Relaxed structures: amorphous La0.5Ti0.5O1.07N0.46 on 4H-SiC

The learned potential PET-MAD made the insulator by melting and quenching. DFT then relaxed each cell, the stacks only partly.

A periodic stack with two interfaces, and hydrogen caps where the channel is cut (C120H24La19N21O47Si120Ti19), relaxed in r2SCAN:
370
Lattice="9.2284 5.328 0 -9.2284 5.328 0 0 0 46.2493" pbc="T T T"
Si 6.114 5.338 0.05
Si -3.103 5.352 -0.003
Si -4.598 7.999 0.01
Si 3.107 5.316 0.089
Si 0.03 5.353 0.069
Si 1.521 7.958 0.064
C -3.071 1.801 0.603
C 0.002 1.77 0.593
C -4.624 4.438 0.596
C -1.541 4.449 0.588
C 1.55 4.434 0.63
C 7.671 4.444 0.604
C -6.158 7.099 0.6
C -3.076 7.1 0.634
C 1.521 9.757 0.618
C 4.618 4.429 0.692
C -0.025 7.107 0.657
C 3.088 7.1 0.657
Si -3.072 1.783 2.505
Si -0.001 1.772 2.496
Si 3.073 1.774 2.499
Si -4.616 4.439 2.505
Si -1.541 4.441 2.503
Si 1.542 4.436 2.525
Si 4.617 4.434 2.543
Si 7.689 4.439 2.5
Si -3.074 7.102 2.51
Si -0.01 7.105 2.526
Si 3.083 7.104 2.53
Si 1.532 9.77 2.507
C -1.538 0.888 3.142
C 1.538 0.888 3.142
C -6.152 3.552 3.142
C -3.076 3.552 3.142
C 0 3.552 3.142
C 3.076 3.552 3.142
C 6.152 3.552 3.142
C -4.614 6.216 3.142
C -1.538 6.216 3.142
C 1.538 6.216 3.142
C 4.614 6.216 3.142
C 0 8.88 3.142
Si -1.538 0.888 5.036
Si 1.538 0.888 5.036
Si -6.152 3.552 5.036
Si -3.076 3.552 5.036
Si 0 3.552 5.036
Si 3.076 3.552 5.036
Si 6.152 3.552 5.036
Si -4.614 6.216 5.036
Si -1.538 6.216 5.036
Si 1.538 6.216 5.036
Si 4.614 6.216 5.036
Si 0 8.88 5.036
C -3.076 1.776 5.666
C 0 1.776 5.666
C 3.076 1.776 5.666
C -7.69 4.44 5.666
C -4.614 4.44 5.666
C -1.538 4.44 5.666
C 1.538 4.44 5.666
C 4.614 4.44 5.666
C 7.69 4.44 5.666
C -3.076 7.104 5.666
C 0 7.104 5.666
C 3.076 7.104 5.666
Si -3.076 1.776 7.554
Si 0 1.776 7.554
Si 3.076 1.776 7.554
Si -7.69 4.44 7.554
Si -4.614 4.44 7.554
Si -1.538 4.44 7.554
Si 1.538 4.44 7.554
Si 4.614 4.44 7.554
Si 7.69 4.44 7.554
Si -3.076 7.104 7.554
Si 0 7.104 7.554
Si 3.076 7.104 7.554
C 0 0 8.178
C -4.614 2.664 8.178
C -1.538 2.664 8.178
C 1.538 2.664 8.178
C 4.614 2.664 8.178
C -6.152 5.328 8.178
C -3.076 5.328 8.178
C 0 5.328 8.178
C 3.076 5.328 8.178
C 6.152 5.328 8.178
C -1.538 7.992 8.178
C 1.538 7.992 8.178
Si 0 0 10.071
Si -4.614 2.664 10.071
Si -1.538 2.664 10.071
Si 1.538 2.664 10.071
Si 4.614 2.664 10.071
Si -6.152 5.328 10.071
Si -3.076 5.328 10.071
Si 0 5.328 10.071
Si 3.076 5.328 10.071
Si 6.152 5.328 10.071
Si -1.538 7.992 10.071
Si 1.538 7.992 10.071
C -3.076 1.776 10.702
C 0 1.776 10.702
C 3.076 1.776 10.702
C -7.69 4.44 10.702
C -4.614 4.44 10.702
C -1.538 4.44 10.702
C 1.538 4.44 10.702
C 4.614 4.44 10.702
C 7.69 4.44 10.702
C -3.076 7.104 10.702
C 0 7.104 10.702
C 3.076 7.104 10.702
H -3.076 1.776 11.772
H 0 1.776 11.772
H 3.076 1.776 11.772
H -7.69 4.44 11.772
H -4.614 4.44 11.772
H -1.538 4.44 11.772
H 1.538 4.44 11.772
H 4.614 4.44 11.772
H 7.69 4.44 11.772
H -3.076 7.104 11.772
H 0 7.104 11.772
H 3.076 7.104 11.772
H -3.076 1.776 15.632
H 0 1.776 15.632
H 3.076 1.776 15.632
H -7.69 4.44 15.632
H -4.614 4.44 15.632
H -1.538 4.44 15.632
H 1.538 4.44 15.632
H 4.614 4.44 15.632
H 7.69 4.44 15.632
H -3.076 7.104 15.632
H 0 7.104 15.632
H 3.076 7.104 15.632
C -3.076 1.776 16.702
C 0 1.776 16.702
C 3.076 1.776 16.702
C -7.69 4.44 16.702
C -4.614 4.44 16.702
C -1.538 4.44 16.702
C 1.538 4.44 16.702
C 4.614 4.44 16.702
C 7.69 4.44 16.702
C -3.076 7.104 16.702
C 0 7.104 16.702
C 3.076 7.104 16.702
Si 0 0 17.333
Si -4.614 2.664 17.333
Si -1.538 2.664 17.333
Si 1.538 2.664 17.333
Si 4.614 2.664 17.333
Si -6.152 5.328 17.333
Si -3.076 5.328 17.333
Si 0 5.328 17.333
Si 3.076 5.328 17.333
Si 6.152 5.328 17.333
Si -1.538 7.992 17.333
Si 1.538 7.992 17.333
C 0 0 19.227
C -4.614 2.664 19.227
C -1.538 2.664 19.227
C 1.538 2.664 19.227
C 4.614 2.664 19.227
C -6.152 5.328 19.227
C -3.076 5.328 19.227
C 0 5.328 19.227
C 3.076 5.328 19.227
C 6.152 5.328 19.227
C -1.538 7.992 19.227
C 1.538 7.992 19.227
Si -3.076 1.776 19.85
Si 0 1.776 19.85
Si 3.076 1.776 19.85
Si -7.69 4.44 19.85
Si -4.614 4.44 19.85
Si -1.538 4.44 19.85
Si 1.538 4.44 19.85
Si 4.614 4.44 19.85
Si 7.69 4.44 19.85
Si -3.076 7.104 19.85
Si 0 7.104 19.85
Si 3.076 7.104 19.85
C -3.076 1.776 21.738
C 0 1.776 21.738
C 3.076 1.776 21.738
C -7.69 4.44 21.738
C -4.614 4.44 21.738
C -1.538 4.44 21.738
C 1.538 4.44 21.738
C 4.614 4.44 21.738
C 7.69 4.44 21.738
C -3.076 7.104 21.738
C 0 7.104 21.738
C 3.076 7.104 21.738
Si -1.538 0.888 22.368
Si 1.538 0.888 22.368
Si -6.152 3.552 22.368
Si -3.076 3.552 22.368
Si 0 3.552 22.368
Si 3.076 3.552 22.368
Si 6.152 3.552 22.368
Si -4.614 6.216 22.368
Si -1.538 6.216 22.368
Si 1.538 6.216 22.368
Si 4.614 6.216 22.368
Si 0 8.88 22.368
C -1.538 0.888 24.262
C 1.538 0.888 24.262
C -6.152 3.552 24.262
C -3.076 3.552 24.262
C 0 3.552 24.262
C 3.076 3.552 24.262
C 6.152 3.552 24.262
C -4.614 6.216 24.262
C -1.538 6.216 24.262
C 1.538 6.216 24.262
C 4.614 6.216 24.262
C 0 8.88 24.262
Si -0.009 1.772 24.91
Si 3.079 1.777 24.868
Si -4.609 4.442 24.895
Si -1.534 4.439 24.9
Si 1.54 4.433 24.887
Si 4.618 4.441 24.87
Si 7.689 4.441 24.898
Si -3.074 7.098 24.882
Si -0.002 7.1 24.891
Si 3.085 7.112 24.872
Si 6.145 7.096 24.912
Si 1.537 9.768 24.904
C 3.084 1.781 26.73
C 4.627 4.439 26.739
C 3.095 7.128 26.74
C -0.023 1.765 26.821
C -7.689 4.44 26.827
C -1.521 4.437 26.792
C 1.554 4.423 26.778
C -4.601 4.455 26.777
C -3.065 7.098 26.767
C 0.001 7.092 26.794
C 6.126 7.081 26.812
C -1.538 9.762 26.791
Si 4.616 2.672 27.335
Si 3.109 5.348 27.32
Si 1.547 2.629 27.382
Si -4.613 2.695 27.438
Si -1.588 2.663 27.446
Si -3.052 5.323 27.428
Si 0.023 5.301 27.412
Si -6.132 5.359 27.388
Si -1.539 7.988 27.386
Si 1.557 7.969 27.357
Si -0.021 10.64 27.448
Si 6.144 5.297 27.458
O 1.591 2.446 29.008
O -6.138 5.513 29.011
N 3.184 5.521 29.032
O 1.629 7.791 29.013
O -1.64 7.985 29.049
N -1.808 2.735 29.138
N 4.656 2.7 29.079
O -4.606 2.914 29.085
O 6.078 5.104 29.092
O 0.212 5.32 29.071
O -0.135 10.563 29.116
N -3.013 5.348 29.177
Ti 1.661 6.11 29.878
Ti -3.221 7.089 29.956
Ti -3.104 3.635 30.086
Ti 4.439 4.599 30.129
Ti 3.106 1.927 30.238
Ti -1.093 9.448 30.403
La -0.151 2.01 30.638
La -6.563 4.005 30.714
N 2.951 3.595 30.915
O 0.287 8.624 31.138
O -4.498 6.509 31.194
O -2.6 8.395 31.445
O -7.231 6.239 31.462
O -4.416 3.641 31.731
O -1.777 3.598 31.674
N 7.816 5.435 31.744
O 1.945 6.374 31.668
N 4.797 5.375 31.86
Ti 6.338 4.637 32.532
La 2.787 4.244 33.045
O 0.552 2.887 33.152
La 0.636 7.557 33.159
Ti -1.121 3.572 33.338
La -3.663 5.936 33.268
N 2.244 9.172 33.409
La 4.253 7.674 33.526
N -1.149 5.373 33.846
La -7.415 6.078 33.863
N 3.973 2.323 34.191
O -2.182 2.357 34.376
N 6.042 4.758 34.533
O 2.569 6.036 34.57
O -4.3 4.285 34.79
Ti 7.005 6.107 35.348
Ti 5.134 3.115 35.407
Ti -1.134 6.291 35.497
N -2.766 7.137 35.62
O 0.324 7.482 35.65
O -0.468 0.439 35.739
Ti -5.118 4.505 36.401
N -6.593 5.663 36.437
La 1.824 5.661 36.663
La 0.844 9.435 36.779
O 6.181 6.788 36.912
N -0.89 5.345 37.034
O 1.388 3.218 37.114
N 3.281 8.23 37.066
N 4.498 3.009 37.209
La -1.036 3.125 37.252
Ti 2.868 2.058 37.389
O -4.08 4.938 37.874
Ti 4.579 7.129 37.913
La -2.824 6.825 38.093
O 3.563 5.678 38.258
O 0.628 9.539 39.121
N -6.236 6.978 39.22
O -4.3 2.551 39.489
N -1.115 3.304 39.583
La -5.838 4.508 39.554
O -0.58 6.642 39.621
O -2.39 8.719 39.809
La 4.025 3.936 39.885
Ti -0.605 8.437 40.085
La 0.759 1.717 40.329
Ti -0.352 4.819 40.334
O 1.381 4.211 40.519
La -2.802 2.707 41.395
O -5.125 4.542 41.612
O -0.128 8.731 41.752
O -0.948 1.277 41.988
O 3.762 3.504 41.99
N -1.054 4.626 42.074
O 5.549 6.058 42.171
O 1.644 1.249 42.316
O 2.941 6.697 42.507
La 1.799 4.637 42.945
La -5.201 6.685 43.04
La 7.218 4.348 43.089
La 2.021 9.013 43.061
Ti 0.102 1.566 43.575
Ti 4.407 6.346 43.597
Ti -1.474 4.591 43.902
N -1.372 2.783 44.419
N 9.164 5.334 44.447
O 1.493 2.68 44.553
O -6.186 5.243 44.597
O -3.064 5.327 44.566
O 0.064 5.311 44.645
O 4.552 7.91 44.557
O -1.596 8.046 44.587
O 3.221 5.284 44.689
O 5.914 5.439 44.673
O 1.494 7.823 44.716
O -4.55 8.02 44.651
Si -1.523 2.662 46.179
Si 1.542 2.66 46.222
Si -6.176 5.312 46.234
Si -1.556 7.992 46.199
Si 4.604 7.993 46.241
Si -0.018 10.632 46.198

A periodic stack with two interfaces, and hydrogen caps where the channel is cut (C120H24La19N21O47Si120Ti19), relaxed in r2SCAN:
370
Lattice="9.2284 5.328 0 -9.2284 5.328 0 0 0 45.0243" pbc="T T T"
Si 1.543 2.618 0.034
Si 0.038 5.303 0.017
Si 3.066 5.271 0.02
Si 4.619 7.987 0.394
C -0.034 1.788 0.629
C 4.628 4.428 0.604
C -1.568 4.479 0.605
C -6.135 7.081 0.645
C -3.056 7.119 0.577
C 0.034 7.09 0.597
C 3.073 7.082 0.617
C 6.165 7.094 0.634
C -1.535 9.739 0.59
C 1.496 9.765 0.602
C -4.67 4.436 0.651
C 1.546 4.403 0.666
Si -0.006 1.781 2.505
Si 1.54 4.428 2.525
Si 4.619 4.428 2.503
Si -1.539 4.451 2.498
Si -6.149 7.099 2.512
Si -3.062 7.112 2.478
Si -0.001 7.108 2.485
Si -1.536 9.751 2.485
Si 1.523 9.771 2.495
Si -3.064 1.769 2.553
Si -4.625 4.449 2.558
Si 3.068 7.097 2.553
C -1.538 0.888 3.142
C 1.538 0.888 3.142
C -6.152 3.552 3.142
C -3.076 3.552 3.142
C 0 3.552 3.142
C 3.076 3.552 3.142
C 6.152 3.552 3.142
C -4.614 6.216 3.142
C -1.538 6.216 3.142
C 1.538 6.216 3.142
C 4.614 6.216 3.142
C 0 8.88 3.142
Si -1.538 0.888 5.036
Si 1.538 0.888 5.036
Si -6.152 3.552 5.036
Si -3.076 3.552 5.036
Si 0 3.552 5.036
Si 3.076 3.552 5.036
Si 6.152 3.552 5.036
Si -4.614 6.216 5.036
Si -1.538 6.216 5.036
Si 1.538 6.216 5.036
Si 4.614 6.216 5.036
Si 0 8.88 5.036
C -3.076 1.776 5.666
C 0 1.776 5.666
C 3.076 1.776 5.666
C -7.69 4.44 5.666
C -4.614 4.44 5.666
C -1.538 4.44 5.666
C 1.538 4.44 5.666
C 4.614 4.44 5.666
C 7.69 4.44 5.666
C -3.076 7.104 5.666
C 0 7.104 5.666
C 3.076 7.104 5.666
Si -3.076 1.776 7.554
Si 0 1.776 7.554
Si 3.076 1.776 7.554
Si -7.69 4.44 7.554
Si -4.614 4.44 7.554
Si -1.538 4.44 7.554
Si 1.538 4.44 7.554
Si 4.614 4.44 7.554
Si 7.69 4.44 7.554
Si -3.076 7.104 7.554
Si 0 7.104 7.554
Si 3.076 7.104 7.554
C 0 0 8.178
C -4.614 2.664 8.178
C -1.538 2.664 8.178
C 1.538 2.664 8.178
C 4.614 2.664 8.178
C -6.152 5.328 8.178
C -3.076 5.328 8.178
C 0 5.328 8.178
C 3.076 5.328 8.178
C 6.152 5.328 8.178
C -1.538 7.992 8.178
C 1.538 7.992 8.178
Si 0 0 10.071
Si -4.614 2.664 10.071
Si -1.538 2.664 10.071
Si 1.538 2.664 10.071
Si 4.614 2.664 10.071
Si -6.152 5.328 10.071
Si -3.076 5.328 10.071
Si 0 5.328 10.071
Si 3.076 5.328 10.071
Si 6.152 5.328 10.071
Si -1.538 7.992 10.071
Si 1.538 7.992 10.071
C -3.076 1.776 10.702
C 0 1.776 10.702
C 3.076 1.776 10.702
C -7.69 4.44 10.702
C -4.614 4.44 10.702
C -1.538 4.44 10.702
C 1.538 4.44 10.702
C 4.614 4.44 10.702
C 7.69 4.44 10.702
C -3.076 7.104 10.702
C 0 7.104 10.702
C 3.076 7.104 10.702
H -3.076 1.776 11.772
H 0 1.776 11.772
H 3.076 1.776 11.772
H -7.69 4.44 11.772
H -4.614 4.44 11.772
H -1.538 4.44 11.772
H 1.538 4.44 11.772
H 4.614 4.44 11.772
H 7.69 4.44 11.772
H -3.076 7.104 11.772
H 0 7.104 11.772
H 3.076 7.104 11.772
H -3.076 1.776 15.632
H 0 1.776 15.632
H 3.076 1.776 15.632
H -7.69 4.44 15.632
H -4.614 4.44 15.632
H -1.538 4.44 15.632
H 1.538 4.44 15.632
H 4.614 4.44 15.632
H 7.69 4.44 15.632
H -3.076 7.104 15.632
H 0 7.104 15.632
H 3.076 7.104 15.632
C -3.076 1.776 16.702
C 0 1.776 16.702
C 3.076 1.776 16.702
C -7.69 4.44 16.702
C -4.614 4.44 16.702
C -1.538 4.44 16.702
C 1.538 4.44 16.702
C 4.614 4.44 16.702
C 7.69 4.44 16.702
C -3.076 7.104 16.702
C 0 7.104 16.702
C 3.076 7.104 16.702
Si 0 0 17.333
Si -4.614 2.664 17.333
Si -1.538 2.664 17.333
Si 1.538 2.664 17.333
Si 4.614 2.664 17.333
Si -6.152 5.328 17.333
Si -3.076 5.328 17.333
Si 0 5.328 17.333
Si 3.076 5.328 17.333
Si 6.152 5.328 17.333
Si -1.538 7.992 17.333
Si 1.538 7.992 17.333
C 0 0 19.227
C -4.614 2.664 19.227
C -1.538 2.664 19.227
C 1.538 2.664 19.227
C 4.614 2.664 19.227
C -6.152 5.328 19.227
C -3.076 5.328 19.227
C 0 5.328 19.227
C 3.076 5.328 19.227
C 6.152 5.328 19.227
C -1.538 7.992 19.227
C 1.538 7.992 19.227
Si -3.076 1.776 19.85
Si 0 1.776 19.85
Si 3.076 1.776 19.85
Si -7.69 4.44 19.85
Si -4.614 4.44 19.85
Si -1.538 4.44 19.85
Si 1.538 4.44 19.85
Si 4.614 4.44 19.85
Si 7.69 4.44 19.85
Si -3.076 7.104 19.85
Si 0 7.104 19.85
Si 3.076 7.104 19.85
C -3.076 1.776 21.738
C 0 1.776 21.738
C 3.076 1.776 21.738
C -7.69 4.44 21.738
C -4.614 4.44 21.738
C -1.538 4.44 21.738
C 1.538 4.44 21.738
C 4.614 4.44 21.738
C 7.69 4.44 21.738
C -3.076 7.104 21.738
C 0 7.104 21.738
C 3.076 7.104 21.738
Si -1.538 0.888 22.369
Si 1.538 0.888 22.369
Si -6.152 3.552 22.369
Si -3.076 3.552 22.369
Si 0 3.552 22.369
Si 3.076 3.552 22.369
Si 6.152 3.552 22.369
Si -4.614 6.216 22.369
Si -1.538 6.216 22.369
Si 1.538 6.216 22.369
Si 4.614 6.216 22.369
Si 0 8.88 22.369
C -1.538 0.888 24.262
C 1.538 0.888 24.262
C -6.152 3.552 24.262
C -3.076 3.552 24.262
C 0 3.552 24.262
C 3.076 3.552 24.262
C 6.152 3.552 24.262
C -4.614 6.216 24.262
C -1.538 6.216 24.262
C 1.538 6.216 24.262
C 4.614 6.216 24.262
C 0 8.88 24.262
Si -0.004 1.767 24.899
Si -7.688 4.447 24.915
Si -4.601 4.433 24.899
Si -1.535 4.434 24.876
Si 1.536 4.438 24.859
Si 4.621 4.44 24.887
Si 7.689 4.441 24.91
Si -6.144 7.106 24.916
Si -3.077 7.116 24.89
Si 0 7.106 24.885
Si 3.065 7.106 24.886
Si 6.15 7.102 24.897
C 1.538 4.436 26.715
C -0.013 1.763 26.785
C -4.553 4.42 26.8
C -1.518 4.436 26.762
C 7.688 4.446 26.819
C -7.667 4.466 26.82
C 4.63 4.454 26.759
C -6.12 7.111 26.834
C -3.071 7.145 26.773
C -0.006 7.112 26.773
C 3.032 7.104 26.757
C 6.142 7.104 26.794
Si 0.027 5.327 27.307
Si 3.072 5.31 27.335
Si -1.548 2.656 27.398
Si 1.532 2.674 27.372
Si -6.07 5.307 27.422
Si 6.137 5.343 27.421
Si -3.017 5.387 27.353
Si 4.563 7.936 27.414
Si -1.53 8.002 27.423
Si 1.511 8.021 27.431
Si 4.644 2.715 27.47
Si -0.003 10.653 27.486
O 3.034 5.206 28.931
O -5.841 5.23 29.043
O 0.018 5.29 29.009
O -2.775 5.576 28.982
O 4.391 7.793 29.032
O -1.591 2.675 29.068
N 1.393 2.759 29.061
O 4.801 2.888 29.106
O 6.099 5.411 29.092
O -1.441 7.96 29.093
O 1.358 8.056 29.068
N -0.089 10.546 29.228
Ti 0.21 3.589 30.116
Ti -1.261 6.129 30.162
Ti -1.806 1.081 30.437
La -3.754 3.966 30.353
Ti 5.44 4.092 30.438
La -7.26 6.238 30.416
La 2.46 6.591 30.435
Ti -0.371 9.109 30.379
O -0.17 1.984 31.159
N 7.207 4.383 31.218
N -1.556 4.798 31.271
O 1.302 4.418 31.373
O 4.316 5.132 31.438
O -0.139 7.19 31.42
N -2.844 1.996 31.573
O 0.913 9.773 31.756
O -4.27 7.81 32.001
O -4.833 4.501 32.371
Ti -4.905 6.252 32.943
La -1.024 3.187 33.019
La 2.924 3.935 33.008
N 2.392 1.38 33.102
Ti 0.465 6.53 33.232
O 2.311 6.845 33.245
Ti -8.273 5.447 33.332
La 4.882 7.059 33.411
O -0.709 0.791 33.681
La -2.616 8.639 33.657
N 0.463 4.787 34.093
N 4.949 4.92 34.396
N -4.143 6.488 34.575
N -0.282 7.533 34.563
O -2.587 2.872 34.788
O -7.874 4.843 34.967
O 2.752 3.705 35.465
La -1.5 0.938 35.818
Ti 0.979 4.367 35.793
La 2.245 8.135 35.771
La -6.451 6.633 35.895
O 4.303 7.08 35.928
Ti 3.932 5.237 36.017
O 0.528 2.358 36.055
La -3.272 4.834 36.132
N -2.029 9.22 36.12
Ti -0.774 7.903 36.444
O 1.934 5.844 36.565
O -5.667 4.532 36.703
O -0.264 4.33 37.225
N -1.76 6.763 37.524
N 4.721 4.741 37.625
Ti -3.15 8.735 37.617
N 0.591 8.518 37.83
Ti 0.305 2.628 38.03
N -4.268 7.199 38.02
O 1.813 1.457 38.137
O -1.266 1.718 38.099
O -3.662 4.506 38.514
La 0.468 6.035 38.825
La 5.691 6.67 38.907
La -6.128 4.566 39.027
Ti -2.912 6.069 39.04
O 6.944 4.299 39.121
La 3.412 2.974 39.298
O 1.173 3.749 39.35
Ti -0.377 9.171 39.38
O -1.452 5.12 39.83
O 3.853 7.83 39.809
N -0.853 7.757 40.393
O -3.654 6.666 40.83
N 0.934 9.615 40.845
O 3.978 4.631 40.914
O -6.348 6.449 40.919
O 6.373 6.448 41.058
O 1.35 6.433 41.186
O 0.086 1.719 41.33
La 6.243 3.724 41.616
La 1.585 4.048 41.892
Ti -7.837 5.811 41.948
La 3.75 6.839 41.883
Ti 0.357 7.952 41.887
La -1.712 5.37 42.037
Ti -1.478 1.347 42.333
Ti -4.887 6.28 42.421
N -1.281 7.896 43.119
N -1.742 2.829 43.273
N -6.349 5.375 43.258
O -4.636 7.934 43.331
O -0.126 0.151 43.35
O 0.14 5.183 43.425
O 3.038 5.259 43.434
N -3.577 5.367 43.351
O 6.279 5.413 43.38
O 1.722 7.979 43.351
O 1.587 2.491 43.452
Si -1.469 7.96 44.846
Si -1.555 2.728 44.972
Si -6.225 5.321 44.967
Si -3.157 5.34 45.011
Si 6.174 5.304 45.011
Si 9.189 5.349 45.007
Si -4.614 7.976 45.011
Si 1.545 7.997 44.972
